Relaxed structures from a DFT study of an adlayer of Cp on Mo/Si-terminated tetragonal MoSi2(110)

They can include metastable forms and reference structures, such as a clean host or a free molecule. Learned potentials proposed many of the starting structures, and made any amorphous part.

A slab (C15H15Mo28Si56), relaxed in rev-vdW-DF2 with the first 42 atoms held:
114
Lattice="12.0174 0 0 -6.0044 10.4182 0 0 0 25" pbc="T T F"
Si 10.746 0.245 6
Mo 8.155 0.744 6
Si 5.564 1.243 6
Si 3.021 1.733 6
Mo 0.43 2.232 6
Si 9.857 2.732 6
Si 7.314 3.222 6
Mo 4.723 3.721 6
Si 2.132 4.22 6
Si -0.411 4.71 6
Mo -3.002 5.209 6
Si 6.424 5.708 6
Si 3.881 6.198 6
Mo 1.29 6.697 6
Si -1.301 7.197 6
Si -3.844 7.686 6
Mo 5.583 8.186 6
Si 2.992 8.685 6
Si 0.449 9.175 6
Mo -2.142 9.674 6
Si -4.733 10.173 6
Mo 0 0 8.274
Si 9.426 0.499 8.274
Si 6.884 0.989 8.274
Mo 4.293 1.488 8.274
Si 1.702 1.988 8.274
Si -0.841 2.477 8.274
Mo 8.585 2.977 8.274
Si 5.994 3.476 8.274
Si 3.451 3.966 8.274
Mo 0.86 4.465 8.274
Si -1.731 4.964 8.274
Si 7.744 5.454 8.274
Mo 5.153 5.953 8.274
Si 2.562 6.452 8.274
Si 0.019 6.942 8.274
Mo -2.572 7.441 8.274
Si 6.854 7.941 8.274
Si 4.312 8.431 8.274
Mo 1.721 8.93 8.274
Si -0.871 9.429 8.274
Si -3.413 9.919 8.274
Mo 8.155 0.743 10.545
Mo 0.434 2.225 10.51
Mo 4.735 3.706 10.519
Si 2.147 4.206 10.547
Si -0.384 4.701 10.527
Si 6.418 5.707 10.522
Si 3.891 6.199 10.522
Si -1.327 7.204 10.525
Mo 5.573 8.201 10.523
Mo -2.144 9.68 10.512
Si 10.739 0.247 10.577
Si 5.57 1.24 10.58
Si 3.028 1.722 10.571
Si 9.875 2.712 10.561
Si 7.324 3.215 10.607
Mo 9.015 5.187 10.563
Mo 1.293 6.717 10.563
Si -3.855 7.704 10.551
Si 2.981 8.691 10.607
Si 0.428 9.194 10.562
Si -4.732 10.181 10.584
Mo 0.89 4.456 12.697
Mo 5.155 5.953 12.672
Si -0.094 6.997 12.747
Mo -2.597 7.447 12.696
Mo 0.012 0.008 12.757
Si 6.909 1.028 12.85
Mo 4.276 1.489 12.756
Si 1.713 2.025 12.809
Si -0.765 2.471 12.789
Mo 8.612 2.978 12.819
Si 3.503 3.951 12.772
Si -1.618 4.907 12.752
Si 7.657 5.533 12.777
Si 2.654 6.375 12.775
Si 6.807 7.958 12.773
Mo 1.692 8.923 12.82
Si -0.95 9.433 12.793
Si 9.397 0.46 12.852
Si 5.962 3.481 12.86
Si 4.343 8.425 12.859
Si -3.427 9.88 12.924
C 9.351 4.495 14.573
C 8.546 5.775 14.597
C 1.757 6.118 14.589
C 0.952 7.399 14.569
H 1.187 5.158 14.799
H -2.895 6.727 14.807
C 8.416 3.451 15.078
H -1.668 4.487 15.06
H -0.047 7.408 15.056
C 1.885 8.442 15.079
C -3.501 10.019 15.292
C 1.145 0.041 15.394
C 3.347 0.757 15.372
C 7.351 5.496 15.422
C 2.952 6.397 15.414
H -3.163 8.997 15.437
H 4.434 0.743 15.482
C 1.162 1.45 15.508
C 2.508 1.889 15.494
H 8.802 2.534 15.533
H 1.499 9.357 15.536
H 6.287 9.812 15.515
H 0.29 2.091 15.612
H 2.843 2.919 15.595
C 7.287 4.147 15.668
H 3.709 5.655 15.673
H 6.597 6.239 15.684
C 3.012 7.744 15.669
H 6.482 3.645 16.206
H 3.811 8.244 16.217

A slab (C15H15Mo28Si56), relaxed in rev-vdW-DF2 with the first 42 atoms held:
114
Lattice="12.0174 0 0 -6.0044 10.4182 0 0 0 25" pbc="T T F"
Si 10.746 0.245 6
Mo 8.155 0.744 6
Si 5.564 1.243 6
Si 3.021 1.733 6
Mo 0.43 2.232 6
Si 9.857 2.732 6
Si 7.314 3.222 6
Mo 4.723 3.721 6
Si 2.132 4.22 6
Si -0.411 4.71 6
Mo -3.002 5.209 6
Si 6.424 5.708 6
Si 3.881 6.198 6
Mo 1.29 6.697 6
Si -1.301 7.197 6
Si -3.844 7.686 6
Mo 5.583 8.186 6
Si 2.992 8.685 6
Si 0.449 9.175 6
Mo -2.142 9.674 6
Si -4.733 10.173 6
Mo 0 0 8.274
Si 9.426 0.499 8.274
Si 6.884 0.989 8.274
Mo 4.293 1.488 8.274
Si 1.702 1.988 8.274
Si -0.841 2.477 8.274
Mo 8.585 2.977 8.274
Si 5.994 3.476 8.274
Si 3.451 3.966 8.274
Mo 0.86 4.465 8.274
Si -1.731 4.964 8.274
Si 7.744 5.454 8.274
Mo 5.153 5.953 8.274
Si 2.562 6.452 8.274
Si 0.019 6.942 8.274
Mo -2.572 7.441 8.274
Si 6.854 7.941 8.274
Si 4.312 8.431 8.274
Mo 1.721 8.93 8.274
Si -0.871 9.429 8.274
Si -3.413 9.919 8.274
Mo 8.178 0.736 10.539
Si 3.031 1.734 10.545
Mo 4.715 3.715 10.508
Si -0.439 4.712 10.549
Mo 9.012 5.19 10.491
Si 3.898 6.196 10.514
Mo 1.289 6.687 10.543
Si -1.331 7.197 10.513
Si -3.854 7.671 10.546
Mo 5.596 8.219 10.526
Si 2.996 8.687 10.543
Mo -2.142 9.678 10.525
Si 10.762 0.252 10.603
Si 5.578 1.246 10.562
Mo 0.429 2.22 10.556
Si 9.848 2.723 10.564
Si 7.311 3.226 10.592
Si 2.137 4.232 10.591
Si 6.44 5.692 10.574
Si 0.444 9.174 10.593
Si -4.731 10.183 10.591
Mo 4.301 1.5 12.689
Mo 5.144 5.989 12.668
Si -0.104 6.962 12.71
Mo -2.607 7.429 12.674
Si 4.321 8.393 12.734
Mo 1.761 8.905 12.73
Si 9.361 0.488 12.83
Si 6.873 0.944 12.838
Si 1.784 2.13 12.757
Si -0.865 2.588 12.778
Mo 8.568 2.939 12.778
Si 5.985 3.51 12.833
Mo 0.832 4.501 12.775
Si -1.827 4.986 12.767
Si 2.66 6.435 12.767
Si 6.883 7.818 12.792
Si -3.341 9.921 12.79
Si 3.526 3.987 12.856
Si -0.889 9.416 12.914
Si 7.693 5.469 13.231
Mo 0.106 0.137 13.26
C 0.666 6.203 14.529
C 1.898 7.08 14.555
H 1.734 8.186 14.775
C 8.815 3.889 15.041
H -0.268 6.589 14.997
C 1.116 4.89 15.071
C 8.038 2.709 15.206
C 7.886 5.068 15.204
C 0.923 1.096 15.271
C -0.501 1.185 15.292
H 1.616 1.934 15.328
H -2.147 3.959 15.308
C 6.089 9.371 15.332
C -4.728 10.134 15.298
C 4.989 10.277 15.324
H -1.087 2.096 15.374
C 2.88 6.377 15.408
H 6.022 8.29 15.399
H -3.719 9.73 15.356
H 3.938 10.003 15.389
H 8.449 1.736 15.469
H 0.402 4.211 15.542
C 6.683 3.117 15.57
C 6.616 4.483 15.642
H 5.859 2.426 15.75
C 2.411 5.117 15.683
H 8.264 5.964 15.71
H 3.853 6.782 15.685
H 5.713 5.061 15.838
H 2.95 4.361 16.257

A slab (C15H15Mo28Si56), relaxed in rev-vdW-DF2 with the first 42 atoms held:
114
Lattice="12.0174 0 0 -6.0044 10.4182 0 0 0 25" pbc="T T F"
Si 10.746 0.245 6
Mo 8.155 0.744 6
Si 5.564 1.243 6
Si 3.021 1.733 6
Mo 0.43 2.232 6
Si 9.857 2.732 6
Si 7.314 3.222 6
Mo 4.723 3.721 6
Si 2.132 4.22 6
Si -0.411 4.71 6
Mo -3.002 5.209 6
Si 6.424 5.708 6
Si 3.881 6.198 6
Mo 1.29 6.697 6
Si -1.301 7.197 6
Si -3.844 7.686 6
Mo 5.583 8.186 6
Si 2.992 8.685 6
Si 0.449 9.175 6
Mo -2.142 9.674 6
Si -4.733 10.173 6
Mo 0 0 8.274
Si 9.426 0.499 8.274
Si 6.884 0.989 8.274
Mo 4.293 1.488 8.274
Si 1.702 1.988 8.274
Si -0.841 2.477 8.274
Mo 8.585 2.977 8.274
Si 5.994 3.476 8.274
Si 3.451 3.966 8.274
Mo 0.86 4.465 8.274
Si -1.731 4.964 8.274
Si 7.744 5.454 8.274
Mo 5.153 5.953 8.274
Si 2.562 6.452 8.274
Si 0.019 6.942 8.274
Mo -2.572 7.441 8.274
Si 6.854 7.941 8.274
Si 4.312 8.431 8.274
Mo 1.721 8.93 8.274
Si -0.871 9.429 8.274
Si -3.413 9.919 8.274
Si 3.029 1.737 10.539
Mo 0.429 2.203 10.535
Si 9.869 2.719 10.546
Mo 4.734 3.713 10.495
Si -0.389 4.707 10.521
Si 6.417 5.699 10.52
Si 3.883 6.186 10.517
Si -1.334 7.211 10.524
Si -3.861 7.697 10.547
Mo 5.575 8.208 10.529
Mo -2.16 9.678 10.53
Si 10.754 0.243 10.603
Mo 8.172 0.735 10.569
Si 5.581 1.245 10.563
Si 7.324 3.217 10.592
Si 2.151 4.215 10.551
Mo 9.017 5.199 10.554
Mo 1.285 6.712 10.556
Si 2.98 8.681 10.586
Si 0.43 9.189 10.576
Si -4.744 10.181 10.591
Mo 4.303 1.505 12.672
Si -0.808 2.531 12.746
Mo 0.878 4.449 12.687
Si -1.632 4.953 12.748
Mo 5.152 5.96 12.654
Si -0.11 7.002 12.722
Mo -2.626 7.46 12.706
Si 1.792 2.096 12.774
Mo 8.619 2.998 12.789
Si 5.987 3.481 12.83
Si 3.535 3.943 12.815
Si 7.648 5.498 12.795
Si 2.638 6.35 12.798
Si 6.805 7.91 12.757
Si 4.253 8.32 12.812
Mo 1.712 8.899 12.807
Si -3.361 9.949 12.822
Si 9.337 0.508 12.874
Si 6.879 1.003 12.898
Si -0.929 9.48 12.862
Mo 0.067 0.131 13.296
C 0.875 7.359 14.53
C 9.339 4.49 14.592
C 8.526 5.765 14.623
C 1.693 6.088 14.581
H 1.129 5.124 14.784
H -2.94 6.728 14.843
H -1.665 4.498 15.048
H -0.149 7.346 14.97
C 8.426 3.437 15.095
C 1.74 8.419 15.114
C 0.972 1.025 15.293
C -0.429 1.286 15.305
H 1.764 1.769 15.346
C -4.849 10.029 15.337
C 10.905 0.038 15.353
H -0.891 2.269 15.362
C 7.321 5.458 15.421
H 5.678 8.357 15.44
C 5.882 9.421 15.372
H -3.896 9.507 15.397
H 3.824 10.314 15.415
H 8.808 2.518 15.543
C 2.832 6.382 15.478
H 1.29 9.298 15.581
C 7.275 4.108 15.663
H 6.543 6.181 15.668
H 3.583 5.651 15.777
C 2.835 7.72 15.768
H 6.465 3.589 16.177
H 3.562 8.209 16.416

A slab (C15H15Mo28Si56), relaxed in rev-vdW-DF2 with the first 42 atoms held:
114
Lattice="12.0174 0 0 -6.0044 10.4182 0 0 0 25" pbc="T T F"
Si 10.746 0.245 6
Mo 8.155 0.744 6
Si 5.564 1.243 6
Si 3.021 1.733 6
Mo 0.43 2.232 6
Si 9.857 2.732 6
Si 7.314 3.222 6
Mo 4.723 3.721 6
Si 2.132 4.22 6
Si -0.411 4.71 6
Mo -3.002 5.209 6
Si 6.424 5.708 6
Si 3.881 6.198 6
Mo 1.29 6.697 6
Si -1.301 7.197 6
Si -3.844 7.686 6
Mo 5.583 8.186 6
Si 2.992 8.685 6
Si 0.449 9.175 6
Mo -2.142 9.674 6
Si -4.733 10.173 6
Mo 0 0 8.274
Si 9.426 0.499 8.274
Si 6.884 0.989 8.274
Mo 4.293 1.488 8.274
Si 1.702 1.988 8.274
Si -0.841 2.477 8.274
Mo 8.585 2.977 8.274
Si 5.994 3.476 8.274
Si 3.451 3.966 8.274
Mo 0.86 4.465 8.274
Si -1.731 4.964 8.274
Si 7.744 5.454 8.274
Mo 5.153 5.953 8.274
Si 2.562 6.452 8.274
Si 0.019 6.942 8.274
Mo -2.572 7.441 8.274
Si 6.854 7.941 8.274
Si 4.312 8.431 8.274
Mo 1.721 8.93 8.274
Si -0.871 9.429 8.274
Si -3.413 9.919 8.274
Si 3.02 1.739 10.537
Mo 0.423 2.213 10.542
Mo 4.726 3.708 10.491
Mo -2.992 5.198 10.518
Si 3.898 6.184 10.517
Mo 1.3 6.713 10.541
Si -1.33 7.211 10.506
Mo -2.157 9.69 10.509
Si 10.76 0.251 10.61
Mo 8.172 0.724 10.551
Si 5.58 1.25 10.553
Si 9.855 2.728 10.565
Si 7.326 3.228 10.592
Si 2.144 4.219 10.555
Si -0.418 4.72 10.561
Si 6.443 5.689 10.573
Si -3.857 7.675 10.552
Mo 5.586 8.214 10.55
Si 2.993 8.678 10.579
Si 0.425 9.186 10.574
Si -4.746 10.182 10.59
Mo 4.295 1.501 12.668
Mo 0.865 4.48 12.703
Mo 5.146 5.947 12.67
Si -0.094 6.993 12.679
Mo -2.595 7.468 12.672
Si 9.36 0.484 12.833
Si 6.868 0.974 12.835
Si 1.771 2.119 12.765
Si -0.848 2.607 12.774
Mo 8.586 2.945 12.784
Si 5.996 3.48 12.815
Si 3.533 3.939 12.814
Si -1.745 5.036 12.829
Si 2.646 6.351 12.781
Si 6.873 7.795 12.813
Si 4.274 8.313 12.8
Mo 1.722 8.898 12.797
Si -0.93 9.476 12.84
Si -3.374 9.944 12.78
Si 7.74 5.475 13.178
Mo 0.06 0.152 13.261
C 0.859 7.365 14.501
C 1.656 6.085 14.552
H 1.07 5.127 14.752
H -0.175 7.359 14.924
C 8.811 3.921 15.059
C 1.737 8.405 15.097
C 8.009 2.768 15.248
C 7.906 5.118 15.176
C 10.915 0.008 15.32
C 0.953 1.051 15.26
C -0.455 1.276 15.277
H 1.724 1.817 15.322
H -2.148 3.978 15.317
C 5.919 9.417 15.336
C -4.831 10.061 15.297
H -0.945 2.243 15.353
H 5.746 8.347 15.406
H -3.865 9.562 15.355
H 3.84 10.251 15.383
H 8.4 1.784 15.502
C 2.786 6.351 15.465
C 6.66 3.206 15.584
C 6.623 4.576 15.616
H 8.296 6.03 15.643
H 1.302 9.298 15.555
H 5.82 2.537 15.772
H 5.736 5.186 15.796
H 3.507 5.6 15.782
C 2.811 7.689 15.764
H 3.54 8.162 16.422

A slab (C20H20Mo28Si56), relaxed in rev-vdW-DF2 with the first 42 atoms held:
124
Lattice="12.0174 0 0 -6.0044 10.4182 0 0 0 25" pbc="T T F"
Si 10.746 0.245 6
Mo 8.155 0.744 6
Si 5.564 1.243 6
Si 3.021 1.733 6
Mo 0.43 2.232 6
Si 9.857 2.732 6
Si 7.314 3.222 6
Mo 4.723 3.721 6
Si 2.132 4.22 6
Si -0.411 4.71 6
Mo -3.002 5.209 6
Si 6.424 5.708 6
Si 3.881 6.198 6
Mo 1.29 6.697 6
Si -1.301 7.197 6
Si -3.844 7.686 6
Mo 5.583 8.186 6
Si 2.992 8.685 6
Si 0.449 9.175 6
Mo -2.142 9.674 6
Si -4.733 10.173 6
Mo 0 0 8.274
Si 9.426 0.499 8.274
Si 6.884 0.989 8.274
Mo 4.293 1.488 8.274
Si 1.702 1.988 8.274
Si -0.841 2.477 8.274
Mo 8.585 2.977 8.274
Si 5.994 3.476 8.274
Si 3.451 3.966 8.274
Mo 0.86 4.465 8.274
Si -1.731 4.964 8.274
Si 7.744 5.454 8.274
Mo 5.153 5.953 8.274
Si 2.562 6.452 8.274
Si 0.019 6.942 8.274
Mo -2.572 7.441 8.274
Si 6.854 7.941 8.274
Si 4.312 8.431 8.274
Mo 1.721 8.93 8.274
Si -0.871 9.429 8.274
Si -3.413 9.919 8.274
Si 10.757 0.252 10.509
Mo 8.167 0.741 10.535
Si 5.559 1.252 10.509
Mo 0.451 2.25 10.517
Mo 4.732 3.713 10.542
Mo -3.002 5.209 10.522
Mo 1.282 6.705 10.542
Mo 5.563 8.168 10.517
Si 0.455 9.167 10.509
Mo -2.153 9.678 10.535
Si -4.743 10.166 10.51
Si 3.019 1.731 10.585
Si 9.869 2.76 10.553
Si 7.322 3.241 10.592
Si 2.139 4.229 10.574
Si -0.418 4.723 10.619
Si 6.431 5.695 10.62
Si 3.875 6.189 10.574
Si -1.308 7.178 10.591
Si -3.855 7.659 10.553
Si 2.995 8.687 10.584
Mo 0.001 0 12.654
Si 6.826 1.045 12.692
Si -0.788 2.494 12.748
Mo 8.618 2.963 12.727
Mo -2.604 7.456 12.727
Si 6.802 7.925 12.748
Si -0.811 9.374 12.693
Si 9.553 0.539 12.751
Mo 4.291 1.421 12.771
Si 1.666 1.966 12.829
Si 3.455 3.87 12.79
Mo 0.882 4.471 12.808
Mo 5.131 5.947 12.808
Si 2.557 6.548 12.79
Si 4.349 8.453 12.831
Mo 1.725 8.998 12.77
Si -3.539 9.881 12.753
Si 5.968 3.462 12.919
Si 0.046 6.958 12.917
Si -1.778 5.004 12.998
Si 7.793 5.416 13.002
C 7.634 0.24 14.575
C 8.837 1.148 14.57
C -2.82 9.271 14.571
C -1.614 10.176 14.574
H 8.658 2.244 14.801
H -2.642 8.174 14.801
H 6.719 0.639 15.046
H -0.7 9.774 15.045
C 3.91 1.057 15.087
C 2.114 9.36 15.086
C 0.586 4.557 15.236
C 5.419 5.846 15.236
C 9.877 0.444 15.348
H 1.246 3.699 15.379
H 4.739 6.689 15.383
C -3.856 9.977 15.35
H 4.589 1.786 15.532
H -1.432 3.57 15.458
C -0.847 4.487 15.481
C 6.849 5.949 15.48
H 7.415 6.878 15.457
H 1.439 8.626 15.527
C 2.588 0.834 15.627
H 10.856 0.86 15.586
H 4.051 4.105 15.608
C 5.067 4.5 15.602
C 0.971 5.893 15.605
H 1.995 6.265 15.61
H -4.837 9.564 15.589
C 3.437 9.585 15.623
C 7.314 4.713 15.94
C -1.281 5.732 15.946
C 6.221 3.813 15.994
C -0.168 6.605 16.001
H 2.014 1.588 16.167
H 8.341 4.466 16.197
H -2.301 6.004 16.207
H 4.014 8.831 16.162
H 6.28 2.775 16.319
H -0.203 7.644 16.329

A slab (C20H20Mo28Si56), relaxed in rev-vdW-DF2 with the first 42 atoms held:
124
Lattice="12.0174 0 0 -6.0044 10.4182 0 0 0 25" pbc="T T F"
Si 10.746 0.245 6
Mo 8.155 0.744 6
Si 5.564 1.243 6
Si 3.021 1.733 6
Mo 0.43 2.232 6
Si 9.857 2.732 6
Si 7.314 3.222 6
Mo 4.723 3.721 6
Si 2.132 4.22 6
Si -0.411 4.71 6
Mo -3.002 5.209 6
Si 6.424 5.708 6
Si 3.881 6.198 6
Mo 1.29 6.697 6
Si -1.301 7.197 6
Si -3.844 7.686 6
Mo 5.583 8.186 6
Si 2.992 8.685 6
Si 0.449 9.175 6
Mo -2.142 9.674 6
Si -4.733 10.173 6
Mo 0 0 8.274
Si 9.426 0.499 8.274
Si 6.884 0.989 8.274
Mo 4.293 1.488 8.274
Si 1.702 1.988 8.274
Si -0.841 2.477 8.274
Mo 8.585 2.977 8.274
Si 5.994 3.476 8.274
Si 3.451 3.966 8.274
Mo 0.86 4.465 8.274
Si -1.731 4.964 8.274
Si 7.744 5.454 8.274
Mo 5.153 5.953 8.274
Si 2.562 6.452 8.274
Si 0.019 6.942 8.274
Mo -2.572 7.441 8.274
Si 6.854 7.941 8.274
Si 4.312 8.431 8.274
Mo 1.721 8.93 8.274
Si -0.871 9.429 8.274
Si -3.413 9.919 8.274
Mo 8.162 0.752 10.503
Si 5.587 1.249 10.542
Mo 0.436 2.23 10.53
Mo 4.726 3.713 10.524
Mo -2.999 5.213 10.514
Si 3.875 6.19 10.55
Mo 1.295 6.697 10.524
Si -3.85 7.678 10.547
Mo 5.577 8.178 10.508
Si 0.473 9.159 10.541
Si -4.749 10.175 10.528
Si 10.731 0.25 10.564
Si 3.022 1.731 10.596
Si 9.86 2.747 10.559
Si 7.315 3.237 10.563
Si 2.129 4.214 10.576
Si -0.406 4.727 10.601
Si 6.429 5.7 10.594
Si -1.295 7.193 10.599
Si 2.996 8.687 10.564
Mo -2.143 9.693 10.56
Mo 11.973 0 12.714
Si 6.932 1.022 12.745
Mo 8.579 3.01 12.715
Si 2.551 6.456 12.74
Mo -2.612 7.478 12.718
Si 6.799 7.93 12.749
Mo 1.768 8.949 12.738
Si -0.747 9.406 12.732
Mo 4.313 1.455 12.79
Si 1.656 1.965 12.834
Si -0.855 2.493 12.775
Si 5.975 3.45 12.835
Si 3.471 3.901 12.793
Mo 0.867 4.434 12.802
Si -1.75 5.057 12.842
Mo 5.15 5.942 12.771
Si 4.317 8.415 12.785
Si -3.56 9.896 12.783
Si 9.429 0.565 12.895
Si 7.782 5.492 12.901
Si -0.018 7.02 13.269
C -1.537 10.18 14.526
C -2.778 9.319 14.579
H -2.618 8.213 14.779
C 1.248 5.496 15.011
H -0.623 9.791 15.021
C 4.035 1.086 15.056
C 9.319 0.545 15.216
C 0.61 4.246 15.226
H 2.311 5.642 15.217
C 5.574 5.664 15.216
C 0.222 6.586 15.225
H 4.812 6.439 15.332
C 2.471 9.796 15.322
C 10.67 0.115 15.386
H 8.969 1.567 15.364
C 6.985 5.877 15.412
H 7.48 6.846 15.408
H 11.539 0.772 15.46
H 4.773 1.753 15.504
H 1.145 3.329 15.47
H 4.359 3.81 15.524
C 5.34 4.278 15.505
C 3.314 8.682 15.508
C 4.66 9.132 15.536
H 1.392 9.814 15.47
C -3.719 10.02 15.477
C 2.765 0.862 15.724
C -0.748 4.519 15.679
C -0.959 5.868 15.738
H 2.979 7.66 15.671
H 5.53 8.5 15.697
C 6.562 3.661 15.802
C 7.577 4.652 15.753
H 0.543 7.48 15.778
H -4.67 9.616 15.814
H -1.468 3.737 15.922
H 6.712 2.61 16.046
H 8.631 4.499 15.963
H -1.895 6.354 16.014
H 2.269 1.608 16.347

A slab (C20H20Mo28Si56), relaxed in rev-vdW-DF2 with the first 42 atoms held:
124
Lattice="12.0174 0 0 -6.0044 10.4182 0 0 0 25" pbc="T T F"
Si 10.746 0.245 6
Mo 8.155 0.744 6
Si 5.564 1.243 6
Si 3.021 1.733 6
Mo 0.43 2.232 6
Si 9.857 2.732 6
Si 7.314 3.222 6
Mo 4.723 3.721 6
Si 2.132 4.22 6
Si -0.411 4.71 6
Mo -3.002 5.209 6
Si 6.424 5.708 6
Si 3.881 6.198 6
Mo 1.29 6.697 6
Si -1.301 7.197 6
Si -3.844 7.686 6
Mo 5.583 8.186 6
Si 2.992 8.685 6
Si 0.449 9.175 6
Mo -2.142 9.674 6
Si -4.733 10.173 6
Mo 0 0 8.274
Si 9.426 0.499 8.274
Si 6.884 0.989 8.274
Mo 4.293 1.488 8.274
Si 1.702 1.988 8.274
Si -0.841 2.477 8.274
Mo 8.585 2.977 8.274
Si 5.994 3.476 8.274
Si 3.451 3.966 8.274
Mo 0.86 4.465 8.274
Si -1.731 4.964 8.274
Si 7.744 5.454 8.274
Mo 5.153 5.953 8.274
Si 2.562 6.452 8.274
Si 0.019 6.942 8.274
Mo -2.572 7.441 8.274
Si 6.854 7.941 8.274
Si 4.312 8.431 8.274
Mo 1.721 8.93 8.274
Si -0.871 9.429 8.274
Si -3.413 9.919 8.274
Mo 8.158 0.73 10.499
Si 5.579 1.24 10.528
Mo 0.439 2.237 10.541
Si 7.339 3.211 10.525
Mo 4.728 3.743 10.54
Si 2.117 4.235 10.513
Mo 9.001 5.219 10.511
Mo 1.281 6.697 10.503
Mo 5.57 8.176 10.534
Mo -2.146 9.674 10.499
Si 10.743 0.241 10.605
Si 3.024 1.729 10.568
Si 9.871 2.723 10.58
Si -0.441 4.709 10.61
Si 6.426 5.709 10.59
Si 3.863 6.221 10.558
Si -1.322 7.19 10.565
Si -3.845 7.695 10.581
Si 2.99 8.701 10.61
Si 0.436 9.168 10.55
Si -4.724 10.168 10.574
Si 6.949 0.964 12.73
Mo 4.351 1.515 12.692
Mo 8.607 2.954 12.701
Si 6.119 3.428 12.739
Si 3.351 4.01 12.699
Si -0.021 6.9 12.71
Si -0.892 9.499 12.738
Mo -5.941 10.403 12.746
Si 1.723 1.988 12.822
Si -0.82 2.47 12.831
Mo 0.858 4.481 12.759
Si 7.801 5.421 12.81
Mo 5.135 5.931 12.798
Si 2.508 6.494 12.784
Mo -2.596 7.459 12.768
Si 6.825 7.888 12.811
Mo 1.659 8.889 12.795
Si 4.34 8.441 12.856
Si -3.338 10.009 12.956
Si 9.572 0.559 13.227
Si -1.765 4.99 13.189
C 5.156 3.102 14.519
C 4.376 4.398 14.519
H 4.573 2.146 14.725
C 1.633 10.113 14.852
H 3.38 4.412 15.007
H 6.72 0.236 15.117
C 9.003 0.301 15.13
C 0.226 4.994 15.133
C 5.316 5.412 15.069
C 1.728 8.701 15.142
C -1.257 5.02 15.238
C -2.699 8.494 15.238
H 0.859 5.859 15.312
C -3.228 9.842 15.273
C 6.336 3.336 15.377
C 0.634 3.662 15.355
C -3.793 7.613 15.38
H -1.647 8.236 15.36
H 3.374 0.311 15.459
H 1.658 3.337 15.527
H 4.928 6.312 15.548
H -3.73 6.535 15.466
H 0.857 8.12 15.452
C 7.034 8.386 15.511
C -4.629 9.746 15.486
H 0.707 0.179 15.616
H -1.748 5.904 15.65
H 6.034 7.992 15.648
H 9.013 1.268 15.65
H 7.043 2.564 15.679
C -0.533 2.875 15.691
C -1.637 3.697 15.697
C 6.402 4.674 15.684
C 3.04 8.472 15.747
C 3.754 9.629 15.785
H -0.531 1.811 15.916
H 9.353 3.4 15.907
H 3.371 7.5 16.119
H 4.765 9.738 16.171
H 7.16 5.123 16.324

A slab (C20H20Mo28Si56), relaxed in rev-vdW-DF2 with the first 42 atoms held:
124
Lattice="12.0174 0 0 -6.0044 10.4182 0 0 0 25" pbc="T T F"
Si 10.746 0.245 6
Mo 8.155 0.744 6
Si 5.564 1.243 6
Si 3.021 1.733 6
Mo 0.43 2.232 6
Si 9.857 2.732 6
Si 7.314 3.222 6
Mo 4.723 3.721 6
Si 2.132 4.22 6
Si -0.411 4.71 6
Mo -3.002 5.209 6
Si 6.424 5.708 6
Si 3.881 6.198 6
Mo 1.29 6.697 6
Si -1.301 7.197 6
Si -3.844 7.686 6
Mo 5.583 8.186 6
Si 2.992 8.685 6
Si 0.449 9.175 6
Mo -2.142 9.674 6
Si -4.733 10.173 6
Mo 0 0 8.274
Si 9.426 0.499 8.274
Si 6.884 0.989 8.274
Mo 4.293 1.488 8.274
Si 1.702 1.988 8.274
Si -0.841 2.477 8.274
Mo 8.585 2.977 8.274
Si 5.994 3.476 8.274
Si 3.451 3.966 8.274
Mo 0.86 4.465 8.274
Si -1.731 4.964 8.274
Si 7.744 5.454 8.274
Mo 5.153 5.953 8.274
Si 2.562 6.452 8.274
Si 0.019 6.942 8.274
Mo -2.572 7.441 8.274
Si 6.854 7.941 8.274
Si 4.312 8.431 8.274
Mo 1.721 8.93 8.274
Si -0.871 9.429 8.274
Si -3.413 9.919 8.274
Mo 8.157 0.731 10.499
Si 5.58 1.24 10.528
Mo 0.438 2.236 10.542
Si 7.338 3.21 10.526
Mo 4.726 3.743 10.541
Si 2.116 4.236 10.513
Mo 9.001 5.219 10.513
Mo 1.279 6.698 10.503
Mo 5.569 8.177 10.536
Mo -2.146 9.674 10.497
Si 10.742 0.241 10.61
Si 3.024 1.73 10.566
Si 9.87 2.722 10.58
Si -0.442 4.709 10.609
Si 6.425 5.708 10.591
Si 3.861 6.221 10.558
Si -1.323 7.191 10.564
Si -3.846 7.694 10.578
Si 2.99 8.702 10.609
Si 0.435 9.17 10.551
Si -4.726 10.168 10.574
Si 6.95 0.963 12.733
Mo 4.351 1.512 12.691
Mo 8.609 2.952 12.702
Si 6.119 3.429 12.741
Si 3.348 4.008 12.701
Si -0.023 6.908 12.712
Si -0.897 9.495 12.745
Si 1.723 1.994 12.819
Si -0.819 2.467 12.833
Mo 0.854 4.484 12.757
Si 7.8 5.418 12.813
Mo 5.13 5.928 12.796
Si 2.505 6.494 12.784
Mo -2.602 7.461 12.763
Si 6.821 7.876 12.813
Mo 1.658 8.89 12.792
Mo -5.933 10.401 12.757
Si 4.333 8.44 12.857
Si -3.337 10.01 12.919
Si 9.575 0.555 13.24
Si -1.765 4.991 13.172
C 5.154 3.102 14.519
C 4.365 4.392 14.517
H 4.577 2.142 14.727
C 1.613 10.12 14.842
H 3.369 4.401 15.005
H 6.699 0.244 15.107
C 8.982 0.304 15.138
C 0.212 4.983 15.148
C 5.298 5.414 15.068
C 1.701 8.706 15.135
C -1.268 5.041 15.238
H 0.864 5.838 15.309
C -2.777 8.574 15.278
C -3.326 9.907 15.275
H 3.251 0.395 15.444
C 6.329 3.343 15.382
C 0.589 3.647 15.393
C -3.857 7.671 15.376
H 0.824 8.131 15.439
H -1.721 8.334 15.407
C 6.951 8.423 15.44
C -4.736 9.793 15.41
H 0.581 0.215 15.519
H -3.778 6.595 15.473
H 1.608 3.297 15.551
H -1.753 5.943 15.617
H 4.901 6.307 15.554
H 5.955 8.015 15.558
H 8.987 1.274 15.653
H 7.039 2.575 15.686
C -0.593 2.888 15.72
C -1.682 3.733 15.7
C 6.387 4.681 15.686
C 3.003 8.476 15.761
C 3.718 9.632 15.81
H 9.299 3.458 15.902
H -0.616 1.827 15.959
H 3.325 7.505 16.143
H 4.721 9.74 16.217
H 7.143 5.136 16.326
